Tetragonal LiTlSnAs2 from first principles

This crystal was modelled from LiTlSnP2 (P-4m2; itself a randomly generated crystal) by replacing P by As.

The geometry is from PBE (Quantum ESPRESSO, 60 Ry cutoff) under symmetry constraints. Values from the machine-learned potential MACE-MPA-0 follow a separate relaxation.

Computing times, on virtual CPUs of a shared server
Method | k-points | One run
PBE (Quantum ESPRESSO) | 9×9×5 | 6.2 min on 2 CPUs
SCAN (VASP) | 9×9×5 | not given
MACE-MPA-0 | n/a | under 1 s on 1 CPU
One run is the wall time to compute the 5-atom cell from scratch, at fixed geometry with those k-points, plus any analysis of its bands, orbitals and charges, which differs between methods.

A machine-learned potential finds that this structure, once disturbed, distorts and gains at least 37 meV per atom.

The crystal is tetragonal (P-4m2). Its primitive cell in extended XYZ format, in Å:
5
Lattice="4.3929 0 0 0 4.3929 0 0 0 7.7587" pbc="T T T"
Li 0 0 3.879
As 0 2.196 5.469
As 2.196 0 2.29
Sn 2.196 2.196 3.879
Tl 0 0 0

Tl has 4 As at 3.17 Å.

Formation energy (eV/atom): PBE gives −0.161, MACE-MPA-0 gives −0.170
Volume per atom (Å³): PBE gives 29.94, MACE-MPA-0 gives 31.16

It has no band gap in PBE.

At 0 K, MACE-MPA-0 finds almost no stiffness against one strain.